Relaxed structures from a DFT study of interstitial H in amorphous In-Ga oxide (In:Ga = 3:1)

They can include metastable forms and reference structures, such as a clean host or a free molecule. Learned potentials proposed many of the starting structures, and made any amorphous part.

A periodic cell (Ga18HIn54O108, charge +1), relaxed in HSE06:
181
Lattice="13.3577 0 0 0 13.3577 0 0 0 13.3577" pbc="T T T"
O 8.758 2.312 0.15
In 1.051 8.688 0.057
In 8.21 6.733 0.19
O 0.113 10.501 0.186
In 13.258 4.67 0.256
O 11.546 8.546 0.418
O 11.587 5.942 0.608
O 8.248 8.734 0.562
O 2.798 10.128 0.66
O 6.319 6.104 0.806
Ga 11.539 13.154 0.848
O 11.721 3.138 0.936
O 10.661 11.522 0.946
O 3.549 2.476 1.049
In 10.08 4.425 1.081
Ga 4.348 9.229 1.264
In 1.398 11.771 1.314
In 1.355 1.559 1.359
O 13.262 13.305 1.374
In 6.522 11.946 1.545
O 6.483 3.11 1.572
O 1.283 4.576 1.747
O 4.905 13.18 1.703
O 1.205 7.674 1.784
In 2.662 6.125 1.868
In 8.146 1.993 2.105
O 9.365 6.254 2.09
O 10.475 0.527 2.191
In 11.266 7.331 2.176
O 4.112 7.661 2.183
O 5.45 10.295 2.213
Ga 4.801 3.136 2.293
Ga 8.292 9.099 2.302
O 7.77 0.042 2.474
O 8.002 10.826 2.749
O 4.265 4.843 2.809
O 2.262 0.298 2.865
In 11.459 2.188 2.852
O 9.528 3.371 2.901
In 5.768 6.474 2.858
In 9.704 12.057 2.905
O 0.166 2.263 3.131
O 0.878 10.744 3.154
O 9.788 8.545 3.273
O 7.07 8.189 3.408
O 11.999 5.283 3.467
In 1.097 8.684 3.496
In 4.217 0.237 3.616
In 0.627 4.232 3.703
H 11.258 4.746 3.771
O 11.19 10.926 3.757
O 4.95 2.172 3.889
O 12.47 8 3.856
O 1.774 5.979 4.054
O 7.223 5.46 4.161
In 8.702 6.888 4.186
In 6.243 10.221 4.152
Ga 7.342 0.073 4.324
Ga 12.894 11.357 4.265
O 5.819 12.431 4.4
O 7.553 1.911 4.541
O 12.939 13.124 4.541
In 1.305 0.981 4.605
O 2.129 3.145 4.821
In 3.4 4.915 4.82
O 8.849 12.572 4.82
O 10.871 2.222 4.859
O 4.752 6.621 4.93
O 4.317 10.002 4.886
In 10.917 9.252 4.992
In 9.077 3.288 5.153
In 12.48 6.436 5.324
O 1.912 8.632 5.299
Ga 6.035 2.636 5.521
O 10.491 7.173 5.542
O 3.116 13.353 5.545
O 7.505 10.179 5.801
O 12.73 10.268 5.836
O 13.107 4.537 5.927
In 3.862 8.205 5.86
In 11.784 0.739 5.957
O 4.883 4.037 5.983
In 6.325 5.694 6.127
In 3.79 11.43 6.171
Ga 8.846 11.515 6.327
O 10.122 4.639 6.382
O 7.865 7.175 6.381
O 0.431 1.445 6.467
O 7.436 3.8 6.496
O 5.713 1.274 6.723
O 10.015 10.097 6.664
In 1.403 3.281 6.814
O 10.571 12.68 6.84
Ga 7.219 8.854 7.04
In 0.877 9.318 6.958
O 2.453 5.154 7.089
O 13.329 7.314 7.1
O 5.393 8.78 7.211
In 11.728 3.835 7.417
In 9.555 6.367 7.392
O 2.193 10.847 7.376
In 3.758 0.799 7.489
O 4.905 12.315 7.629
O 11.228 1.862 7.689
O 2.756 7.975 7.748
O 7.976 12.386 7.734
Ga 1.59 6.578 7.782
In 11.536 11.061 7.797
O 3.047 2.625 7.924
Ga 6.766 0.406 7.986
O 5.311 6.087 7.958
In 4.232 4.33 8.079
O 13.174 12.457 8.076
O 8.184 1.634 8.288
In 9.742 0.333 8.506
O 0.142 3.171 8.513
O 10.314 7.702 8.724
O 7.862 8.968 8.733
O 12.875 9.657 8.728
Ga 1.428 11.85 8.704
In 12.996 1.077 8.802
In 7.684 3.569 8.8
In 4.602 7.917 8.953
O 5.671 3.318 9.087
O 11.77 5.235 9.054
O 2.623 13.211 9.06
O 8.827 5.273 9.211
In 12.295 7.473 9.183
O 10.001 11.492 9.388
O 0.891 6.489 9.5
Ga 8.461 10.502 9.624
In 4.896 11.702 9.586
O 5.927 0.351 9.685
O 11.32 0.344 9.815
O 4.314 9.758 9.903
In 0.355 4.471 10.05
In 8.849 7.613 10.278
O 6.849 11.146 10.322
O 1.145 11.307 10.47
O 4.181 6.813 10.636
Ga 13.058 10.17 10.617
O 0.467 1.243 10.706
In 10.419 4.751 10.708
In 5.468 2.214 10.787
O 2.21 4.539 10.895
O 10.504 2.739 11.03
O 7.65 2.826 10.976
O 12.523 8.451 11.063
Ga 10.733 12.566 11.089
In 2.153 0.102 11.168
O 8.986 0.069 11.222
O 8.848 9.503 11.162
In 2.2 6.612 11.346
O 10.417 6.676 11.456
O 3.95 12.121 11.482
In 7.023 12.846 11.512
O 3.541 1.757 11.58
O 2.037 8.675 11.645
O 11.652 11.024 11.585
Ga 9.093 1.854 11.739
O 12.457 4.266 11.658
O 7.203 7.279 11.666
In 3.526 10.072 11.815
In 12.415 2.119 12.017
O 5.237 4.089 12.111
In 7.08 9.5 12.279
In 5.228 6.348 12.358
Ga 11.902 7.23 12.446
O 11.323 0.423 12.527
O 6.102 1.051 12.498
In 3.046 3.63 12.579
O 0.376 6.631 12.624
O 8.789 4.888 12.869
O 5.075 8.96 12.883
In 7.07 3.621 12.977
O 7.03 11.452 13.033
O 0.931 2.77 13.088
O 3.241 5.802 13.174
In 4.227 0.62 13.324
Ga 11.634 10.335 13.342
O 2.216 13.29 13.354

A periodic cell (Ga18HIn54O108, charge +1), relaxed in r2SCAN:
181
Lattice="13.3577 0 0 0 13.3577 0 0 0 13.3577" pbc="T T T"
O 8.733 2.139 0.045
Ga 11.685 10.375 0.027
O 2.072 0.02 0.067
In 0.97 8.767 0.186
In 13.277 4.668 0.264
O 0.122 10.656 0.428
O 11.772 8.568 0.459
O 8.307 8.715 0.468
O 11.619 5.949 0.56
O 2.795 9.985 0.62
O 6.48 6.029 0.701
Ga 11.341 13.183 0.767
O 3.571 2.463 1.03
O 10.593 11.51 0.952
O 11.704 3.105 1.115
In 10.177 4.468 1.232
Ga 4.365 9.149 1.212
In 1.453 1.771 1.377
O 12.979 0.233 1.504
In 6.475 11.885 1.542
In 1.25 12.028 1.515
O 6.554 3.018 1.567
O 1.37 4.481 1.708
O 4.824 13.099 1.689
In 2.688 6.111 1.878
O 1.156 7.648 1.856
In 8.227 1.794 1.995
O 9.406 6.281 2.046
O 10.22 0.582 2.122
O 4.199 7.582 2.132
Ga 8.397 9.027 2.217
O 5.442 10.221 2.181
Ga 4.867 3.067 2.269
In 11.457 7.249 2.262
O 7.645 13.306 2.573
O 8.001 10.736 2.728
In 11.789 1.793 2.807
O 4.368 4.788 2.76
In 5.871 6.401 2.764
O 2.201 0.267 2.857
O 9.043 3.569 2.96
H 8.271 4.19 3.049
In 9.627 12.035 2.952
O 0.356 2.335 3.181
O 9.884 8.546 3.229
O 7.149 8.119 3.339
O 0.893 10.858 3.282
O 12.104 5.47 3.402
In 1.099 8.764 3.529
In 4.191 0.182 3.611
In 0.562 4.366 3.697
O 11.173 11.029 3.844
O 4.952 2.119 3.886
O 1.929 5.97 3.987
O 12.494 8.148 3.987
O 7.314 5.377 4.101
In 6.302 10.089 4.102
In 8.774 6.869 4.16
Ga 7.259 0.033 4.429
Ga 12.879 11.45 4.373
O 5.748 12.343 4.484
O 12.878 13.267 4.454
O 7.562 1.851 4.625
O 10.812 2.114 4.646
In 1.357 1.034 4.671
In 3.476 4.839 4.765
O 4.363 9.918 4.832
O 2.143 3.152 4.864
O 4.837 6.582 4.889
O 8.789 12.539 4.9
In 10.931 9.278 5.009
In 9.127 3.2 5.243
In 12.335 6.378 5.3
O 1.949 8.608 5.305
Ga 6.061 2.598 5.541
O 10.404 7.204 5.577
O 3.13 13.335 5.556
In 3.888 8.135 5.842
O 7.561 10.122 5.776
O 12.774 10.372 5.924
In 11.715 0.784 5.959
O 4.915 3.995 6.01
O 13.096 4.524 5.969
In 6.337 5.657 6.127
In 4.002 11.398 6.147
O 10.159 4.64 6.371
O 7.807 7.158 6.399
Ga 8.895 11.454 6.385
O 0.396 1.454 6.523
O 7.468 3.791 6.526
O 5.743 1.217 6.713
O 10.085 10.073 6.733
In 1.382 3.332 6.832
O 10.577 12.678 6.889
Ga 7.189 8.847 7.044
In 0.96 9.341 6.966
O 2.469 5.177 7.071
O 13.295 7.307 7.061
O 5.353 8.873 7.226
O 2.334 10.87 7.341
In 9.478 6.321 7.424
In 3.792 0.817 7.473
In 11.717 3.899 7.524
O 5.06 12.313 7.647
O 11.16 1.91 7.667
Ga 1.56 6.58 7.747
O 2.726 7.991 7.742
In 11.639 11.067 7.846
O 5.247 6.148 7.944
O 7.991 12.145 7.91
Ga 6.725 0.219 7.992
O 3.018 2.62 7.952
O 13.298 12.454 8.037
In 4.202 4.358 8.112
O 8.143 1.493 8.182
In 9.768 0.334 8.592
O 0.125 3.215 8.556
In 13.054 1.087 8.723
O 10.288 7.706 8.69
O 7.837 9.046 8.722
Ga 1.541 11.836 8.684
In 7.695 3.455 8.772
O 13.049 9.641 8.77
In 4.548 8.001 8.96
O 5.656 3.3 9.058
In 12.293 7.483 9.093
O 2.824 13.132 9.105
O 8.844 5.159 9.184
O 11.743 5.288 9.162
O 10.103 11.455 9.408
O 0.899 6.524 9.487
Ga 8.366 10.677 9.513
O 5.917 0.352 9.715
In 4.76 11.796 9.656
O 11.441 0.3 9.792
O 4.114 9.848 9.914
In 0.311 4.526 10.112
In 8.901 7.818 10.258
O 6.725 11.14 10.361
O 1.233 11.402 10.479
O 0.509 1.284 10.64
O 4.097 6.981 10.693
Ga 13.348 9.983 10.703
In 5.447 2.219 10.785
In 10.299 4.773 10.825
O 10.513 2.704 10.904
O 7.664 2.781 10.924
O 2.211 4.602 10.882
O 9.008 0.022 11.009
O 12.355 8.376 10.997
Ga 10.835 12.42 10.992
O 8.845 9.707 11.108
In 2.091 0.079 11.204
In 2.132 6.71 11.354
O 1.63 8.926 11.55
In 7.037 12.869 11.516
O 3.505 1.757 11.58
Ga 9.129 1.785 11.642
O 10.214 6.748 11.639
O 7.226 7.332 11.574
O 11.864 10.978 11.617
O 12.369 4.284 11.708
O 3.921 12.178 11.663
In 12.402 2.09 11.917
In 3.399 10.096 11.854
O 5.255 4.103 12.083
In 7.075 9.548 12.223
O 11.253 0.394 12.431
In 5.256 6.437 12.358
Ga 11.889 7.24 12.438
O 6.084 1.062 12.515
In 3.089 3.678 12.539
O 0.407 6.65 12.636
O 5.071 8.913 12.814
O 8.92 4.741 12.875
O 0.883 2.792 13.016
In 7.102 3.592 12.97
O 7.11 11.484 13.05
O 3.259 5.869 13.158
In 4.188 0.536 13.276
In 8.396 6.711 13.346

A periodic cell (Ga18HIn54O108, charge +1), relaxed in HSE06:
181
Lattice="13.3577 0 0 0 13.3577 0 0 0 13.3577" pbc="T T T"
O 8.71 2.111 0.036
In 8.36 6.705 0.015
Ga 11.695 10.378 0.025
O 2.07 0.013 0.066
In 1 8.78 0.181
In 13.264 4.668 0.252
O 0.133 10.651 0.427
O 11.762 8.573 0.456
O 8.317 8.703 0.486
O 11.623 5.957 0.569
O 2.829 9.961 0.584
O 6.448 6.091 0.723
Ga 11.344 13.198 0.769
O 3.56 2.473 1.026
O 10.617 11.519 0.954
O 11.672 3.139 1.164
Ga 4.386 9.147 1.211
In 10.17 4.5 1.259
In 1.446 1.762 1.372
O 12.98 0.237 1.512
In 6.469 11.892 1.546
In 1.214 12.052 1.515
O 6.549 3.009 1.55
O 1.359 4.521 1.685
O 4.825 13.108 1.678
In 2.689 6.13 1.879
O 1.197 7.694 1.862
In 8.229 1.804 1.981
O 10.234 0.584 2.129
O 9.42 6.296 2.08
O 4.203 7.589 2.141
Ga 8.394 9.035 2.232
O 5.44 10.232 2.195
Ga 4.87 3.071 2.264
In 11.452 7.256 2.264
O 7.656 13.32 2.549
O 8.005 10.75 2.716
In 11.78 1.819 2.813
O 4.375 4.79 2.761
In 5.861 6.421 2.782
O 2.204 0.281 2.857
In 9.639 12.034 2.942
O 9.015 3.569 2.978
H 8.253 4.193 3.075
O 0.352 2.347 3.167
O 9.881 8.554 3.24
O 0.881 10.869 3.269
O 12.131 5.491 3.409
O 7.149 8.139 3.354
In 1.085 8.786 3.535
In 4.194 0.188 3.598
In 0.573 4.377 3.67
O 11.175 11.031 3.84
O 4.959 2.112 3.873
O 1.944 5.955 3.976
O 12.491 8.151 3.983
O 7.305 5.413 4.101
In 6.301 10.114 4.11
In 8.769 6.885 4.169
Ga 7.273 0.03 4.399
Ga 12.875 11.457 4.371
O 5.756 12.359 4.448
O 12.893 13.268 4.466
In 1.356 1.051 4.659
O 7.566 1.834 4.655
O 10.807 2.108 4.65
In 3.481 4.831 4.749
O 2.132 3.163 4.855
O 4.822 6.581 4.907
O 4.389 9.933 4.883
O 8.784 12.513 4.878
In 10.936 9.28 4.998
In 9.125 3.188 5.252
In 12.329 6.378 5.3
O 1.958 8.635 5.295
Ga 6.063 2.584 5.549
O 3.131 13.337 5.546
O 10.404 7.198 5.574
In 3.89 8.142 5.845
O 7.548 10.106 5.786
O 12.777 10.371 5.912
In 11.732 0.791 5.955
O 4.92 3.991 5.985
O 13.096 4.54 5.978
In 6.332 5.658 6.125
In 3.946 11.409 6.155
O 10.157 4.623 6.373
O 7.812 7.137 6.421
Ga 8.875 11.442 6.369
O 0.402 1.463 6.506
O 7.461 3.786 6.52
O 5.731 1.223 6.739
O 10.095 10.088 6.706
In 1.382 3.331 6.823
O 10.586 12.69 6.869
In 0.947 9.33 6.955
O 2.463 5.161 7.091
O 13.304 7.307 7.061
Ga 7.193 8.83 7.06
O 5.366 8.81 7.245
O 2.294 10.867 7.34
In 9.475 6.293 7.425
In 3.784 0.802 7.475
In 11.732 3.895 7.507
O 5.027 12.302 7.645
O 11.178 1.914 7.656
Ga 1.564 6.573 7.748
O 2.729 7.98 7.729
In 11.633 11.075 7.823
O 3.028 2.611 7.915
O 5.248 6.111 7.95
O 7.99 12.164 7.881
Ga 6.725 0.226 7.998
O 13.273 12.469 8.041
In 4.22 4.326 8.073
O 8.148 1.49 8.21
In 9.77 0.321 8.558
O 0.137 3.206 8.553
In 13.036 1.091 8.726
O 10.288 7.65 8.708
O 7.879 9.05 8.719
Ga 1.514 11.842 8.68
In 7.683 3.441 8.779
O 13.024 9.64 8.751
In 4.531 7.97 8.961
O 5.652 3.301 9.081
O 11.77 5.276 9.138
In 12.3 7.477 9.088
O 2.801 13.131 9.093
O 8.873 5.099 9.166
O 10.097 11.468 9.395
O 0.906 6.512 9.487
Ga 8.374 10.675 9.519
O 5.906 0.343 9.71
In 4.768 11.782 9.652
O 11.409 0.326 9.788
O 4.147 9.832 9.915
In 0.331 4.519 10.096
In 8.927 7.828 10.281
O 6.742 11.159 10.346
O 1.206 11.396 10.462
O 0.503 1.257 10.634
O 4.091 6.985 10.71
Ga 13.332 9.984 10.687
In 5.441 2.2 10.786
In 10.346 4.775 10.777
O 7.657 2.765 10.93
O 2.182 4.604 10.947
O 9.011 0.012 11.049
O 10.518 2.723 10.953
O 12.362 8.369 10.984
Ga 10.832 12.435 10.989
O 8.841 9.708 11.115
In 2.093 0.071 11.193
In 2.126 6.705 11.371
O 1.643 8.92 11.549
In 7.043 12.859 11.519
O 3.5 1.762 11.59
Ga 9.13 1.782 11.638
O 10.239 6.714 11.622
O 7.253 7.332 11.584
O 11.851 10.979 11.613
O 3.894 12.164 11.634
O 12.395 4.285 11.686
In 3.422 10.073 11.843
In 12.416 2.087 11.904
O 5.268 4.101 12.098
In 7.098 9.539 12.249
O 11.285 0.396 12.432
In 5.252 6.448 12.37
Ga 11.896 7.245 12.442
O 6.058 1.031 12.494
In 3.124 3.69 12.554
O 0.408 6.668 12.65
O 5.102 8.91 12.818
O 0.824 2.769 13.044
In 7.108 3.566 12.958
O 8.881 4.748 12.95
O 7.069 11.475 13.05
O 3.273 5.876 13.168
In 4.173 0.529 13.272

A periodic cell (Ga18HIn54O108, charge +1), relaxed in r2SCAN:
181
Lattice="13.3577 0 0 0 13.3577 0 0 0 13.3577" pbc="T T T"
O 2.182 0.013 0.051
O 8.762 2.3 0.09
In 0.974 8.752 0.092
In 13.322 4.726 0.19
In 8.226 6.733 0.183
O 0.105 10.621 0.221
O 11.689 8.582 0.378
O 11.625 5.952 0.51
O 8.221 8.719 0.639
O 2.733 10.164 0.687
O 11.787 3.072 0.774
In 10.146 4.394 0.839
O 6.311 6.128 0.835
Ga 11.461 13.231 0.8
O 10.646 11.568 0.947
O 3.592 2.535 1.055
O 13.178 0.095 1.344
Ga 4.298 9.294 1.289
In 1.33 1.689 1.366
In 1.343 11.892 1.377
In 6.522 11.952 1.587
O 6.591 3.179 1.701
O 4.946 13.274 1.742
O 1.272 4.547 1.769
O 1.121 7.653 1.786
In 2.633 6.136 1.865
O 9.438 6.159 1.988
O 10.329 0.611 2.108
In 8.285 1.956 2.108
In 11.384 7.317 2.167
O 4.017 7.727 2.211
Ga 4.837 3.182 2.298
O 5.3 10.434 2.251
Ga 8.335 8.95 2.437
O 7.714 0.061 2.573
O 9.593 3.505 2.728
In 11.396 2.255 2.827
O 4.287 4.901 2.823
O 7.986 10.764 2.777
O 2.218 0.362 2.855
In 5.756 6.619 2.864
In 9.651 12.066 2.919
O 9.951 8.55 3.134
O 0.08 2.308 3.156
O 0.881 10.827 3.196
O 6.923 8.258 3.413
O 11.857 5.442 3.482
In 1.175 8.769 3.462
In 4.182 0.294 3.629
H 7.26 4.512 3.617
In 0.458 4.302 3.693
O 4.929 2.242 3.921
O 12.542 8.171 3.873
O 11.13 11.011 3.864
In 9.677 5.428 4.021
O 7.376 5.367 4.066
O 1.697 5.994 4.087
In 6.237 10.169 4.133
Ga 12.861 11.36 4.32
Ga 7.271 0.089 4.413
O 5.73 12.452 4.52
O 12.941 13.144 4.54
In 1.268 1.021 4.629
O 7.518 1.907 4.745
O 10.618 1.998 4.742
O 2.035 3.149 4.825
In 3.349 4.924 4.814
O 4.799 6.628 4.934
In 10.816 9.187 4.936
O 4.293 10.001 4.872
O 8.803 12.599 4.884
In 12.638 6.547 5.239
O 1.925 8.57 5.295
O 10.582 7.087 5.541
O 3.075 0.047 5.572
Ga 5.949 2.688 5.581
O 7.453 10.216 5.849
In 11.711 0.736 5.92
O 13.045 4.552 5.908
In 3.884 8.223 5.893
O 12.733 10.316 5.899
O 4.797 4.089 6.04
In 9.047 2.623 6.079
O 9.927 4.612 6.1
In 6.285 5.734 6.231
In 3.963 11.5 6.152
Ga 8.822 11.482 6.346
O 0.3 1.45 6.544
O 7.296 3.852 6.646
O 7.731 7.17 6.586
O 10.011 10.082 6.664
O 5.595 1.333 6.766
In 1.289 3.334 6.805
In 0.944 9.382 6.939
O 10.577 12.699 6.905
O 2.365 5.194 7.077
O 13.337 7.375 7.096
Ga 7.19 8.883 7.089
In 9.523 6.418 7.302
O 5.35 8.902 7.265
O 2.315 10.896 7.35
O 10.727 2.102 7.428
In 11.626 3.965 7.354
In 3.672 0.866 7.507
O 4.997 12.397 7.68
Ga 1.573 6.646 7.796
O 2.725 8.052 7.785
In 11.582 11.049 7.757
O 7.963 12.359 7.796
Ga 6.645 0.323 7.94
O 8.107 1.666 8.016
O 2.879 2.664 7.99
O 5.142 6.165 7.999
O 13.262 12.419 8.128
In 4.077 4.396 8.178
O 13.312 3.156 8.501
In 9.637 0.323 8.552
O 10.268 7.759 8.685
O 12.955 9.692 8.74
Ga 1.531 11.806 8.729
In 13.126 1.042 8.788
In 7.564 3.602 8.848
O 7.824 9.069 8.791
O 11.74 5.325 8.963
In 4.566 8.027 9.001
O 5.544 3.349 9.11
O 8.848 5.239 9.117
In 12.266 7.534 9.113
O 2.706 13.195 9.123
O 10.037 11.531 9.407
O 0.865 6.527 9.506
O 5.971 0.399 9.724
O 11.347 0.466 9.694
Ga 8.446 10.591 9.673
In 4.864 11.795 9.665
O 4.2 9.874 9.932
In 0.389 4.483 9.998
In 8.843 7.714 10.269
O 6.82 11.188 10.395
O 1.236 11.331 10.52
In 10.392 4.811 10.627
Ga 13.142 10.164 10.633
O 0.474 1.265 10.732
O 4.165 6.938 10.699
In 5.433 2.231 10.802
O 2.306 4.581 10.755
O 7.632 2.82 10.905
O 8.993 0.141 11.003
O 10.509 2.799 10.995
O 12.484 8.469 11.017
Ga 10.811 12.604 10.98
In 2.129 0.104 11.235
O 8.88 9.593 11.211
In 2.177 6.682 11.327
O 10.379 6.72 11.445
O 3.525 1.771 11.593
O 12.469 4.33 11.586
O 1.929 8.769 11.635
O 11.735 11.082 11.558
O 3.984 12.209 11.617
In 7.053 12.913 11.555
Ga 9.106 1.887 11.666
O 7.195 7.347 11.669
In 3.461 10.138 11.872
In 12.392 2.182 12.02
O 5.245 4.128 12.124
O 11.252 0.453 12.445
In 5.229 6.425 12.394
Ga 11.91 7.254 12.389
In 7.107 9.548 12.354
In 3.064 3.678 12.538
O 6.131 1.144 12.551
O 0.406 6.655 12.584
O 8.736 4.891 12.738
O 5.057 9.018 12.92
O 1.008 2.861 13.02
In 7.045 3.588 13.013
O 7.14 11.531 13.085
O 3.21 5.826 13.167
In 4.227 0.638 13.344
Ga 11.636 10.396 13.332

A periodic cell (Ga18HIn54O108, charge +1), relaxed in HSE06:
181
Lattice="13.3577 0 0 0 13.3577 0 0 0 13.3577" pbc="T T T"
In 4.225 0.716 0.034
In 1.015 8.735 0.042
O 2.231 13.338 0.037
O 8.713 2.229 0.075
In 13.337 4.741 0.203
O 0.095 10.563 0.161
In 8.178 6.704 0.263
O 11.622 8.571 0.369
O 11.648 5.961 0.539
O 2.749 10.188 0.641
O 8.207 8.687 0.685
O 11.779 3.082 0.785
Ga 11.47 13.21 0.796
In 10.177 4.428 0.884
O 6.256 6.161 0.874
O 10.657 11.555 0.936
O 3.622 2.57 1.062
O 13.206 0.028 1.306
Ga 4.311 9.339 1.282
In 1.346 11.828 1.297
In 1.303 1.622 1.367
In 6.522 11.967 1.578
O 6.584 3.19 1.705
O 4.944 13.276 1.74
O 1.271 4.664 1.793
In 2.675 6.179 1.801
O 1.208 7.712 1.771
O 9.459 6.156 2.037
O 10.367 0.589 2.116
In 8.279 1.971 2.089
In 11.357 7.336 2.17
O 4.026 7.765 2.198
Ga 4.838 3.227 2.326
O 5.29 10.474 2.275
Ga 8.317 8.966 2.477
O 7.715 0.09 2.552
O 9.588 3.487 2.727
O 4.244 4.938 2.849
O 7.981 10.787 2.758
O 2.236 0.424 2.871
In 11.375 2.248 2.852
In 5.73 6.67 2.893
In 9.661 12.057 2.907
O 0.064 2.313 3.124
O 0.869 10.838 3.149
O 9.927 8.542 3.168
O 6.888 8.307 3.442
O 11.858 5.413 3.498
In 1.158 8.791 3.457
In 4.191 0.315 3.626
H 7.274 4.562 3.636
In 0.452 4.293 3.676
O 12.547 8.152 3.832
O 11.139 10.992 3.822
O 4.949 2.245 3.919
O 7.391 5.414 4.08
In 9.724 5.444 4.06
O 1.552 6.02 4.236
In 6.229 10.232 4.156
Ga 12.855 11.376 4.282
Ga 7.288 0.1 4.391
O 5.738 12.491 4.503
In 1.251 1.043 4.619
O 12.939 13.148 4.558
O 7.516 1.893 4.807
O 10.63 1.999 4.767
O 2.017 3.182 4.812
In 3.293 4.98 4.833
O 8.798 12.573 4.833
O 4.77 6.651 4.945
In 10.845 9.182 4.93
O 4.313 10.047 4.929
In 12.727 6.529 5.21
O 1.948 8.655 5.276
O 3.053 0.061 5.559
Ga 5.938 2.678 5.597
O 10.658 7.086 5.553
O 12.718 10.299 5.848
O 13.032 4.536 5.947
In 3.892 8.26 5.902
O 7.434 10.235 5.871
In 11.725 0.743 5.955
O 4.808 4.116 5.977
In 9.047 2.646 6.091
O 9.922 4.627 6.116
In 6.314 5.747 6.19
In 3.84 11.524 6.161
Ga 8.801 11.513 6.332
O 0.308 1.47 6.52
O 7.771 7.166 6.566
O 9.993 10.096 6.623
O 7.285 3.858 6.66
O 5.545 1.351 6.813
In 1.285 3.345 6.799
In 0.899 9.37 6.913
O 10.529 12.716 6.876
O 2.393 5.192 7.077
O 0.016 7.372 7.092
Ga 7.221 8.872 7.087
In 9.557 6.44 7.289
O 5.39 8.83 7.27
O 10.695 2.118 7.418
In 11.641 3.934 7.362
O 2.244 10.877 7.377
In 3.595 0.86 7.521
In 11.53 11.051 7.718
O 4.787 12.416 7.74
O 7.924 12.457 7.724
Ga 1.602 6.641 7.796
O 2.771 8.024 7.772
O 2.907 2.7 7.939
Ga 6.666 0.441 7.971
O 5.23 6.104 7.997
O 8.123 1.727 8.079
In 4.146 4.362 8.09
O 13.148 12.406 8.059
In 9.647 0.337 8.536
O 13.339 3.11 8.522
O 10.293 7.709 8.719
O 12.887 9.678 8.704
Ga 1.407 11.811 8.693
O 7.871 9.026 8.791
In 13.258 0.997 8.852
In 7.558 3.655 8.872
O 2.234 0.091 8.995
O 11.772 5.29 8.96
In 4.61 7.929 8.985
O 5.554 3.348 9.139
In 12.292 7.519 9.109
O 8.855 5.268 9.153
O 10.026 11.53 9.381
O 0.881 6.496 9.496
In 5.022 11.656 9.622
O 5.985 0.37 9.73
O 11.37 0.474 9.661
Ga 8.522 10.506 9.708
O 4.369 9.756 9.946
In 0.39 4.459 9.995
In 8.837 7.622 10.288
O 6.925 11.191 10.389
O 1.157 11.308 10.464
In 10.449 4.8 10.598
Ga 13.054 10.177 10.587
O 4.193 6.851 10.684
O 0.437 1.243 10.846
In 5.439 2.203 10.801
O 2.253 4.556 10.829
O 7.627 2.83 10.92
O 9.011 0.157 10.992
O 10.515 2.82 11.037
O 12.51 8.459 11.012
Ga 10.829 12.65 10.968
In 2.138 0.101 11.212
O 8.889 9.498 11.236
In 2.2 6.644 11.32
O 10.404 6.671 11.45
O 3.896 12.151 11.387
O 11.678 11.082 11.541
O 3.531 1.762 11.6
O 12.5 4.325 11.603
O 2.029 8.709 11.638
In 7.095 12.908 11.554
Ga 9.103 1.898 11.657
O 7.202 7.291 11.712
In 3.514 10.104 11.819
In 12.378 2.202 12.07
O 5.258 4.094 12.146
In 5.256 6.337 12.367
Ga 11.912 7.252 12.398
In 7.139 9.518 12.397
O 11.255 0.458 12.456
O 6.108 1.097 12.528
In 3.058 3.661 12.559
O 0.415 6.673 12.593
O 8.71 4.874 12.855
O 5.093 9.099 12.932
In 7.054 3.55 13.018
O 1.022 2.872 13.102
O 7.127 11.523 13.078
O 3.24 5.807 13.151
Ga 11.618 10.372 13.311
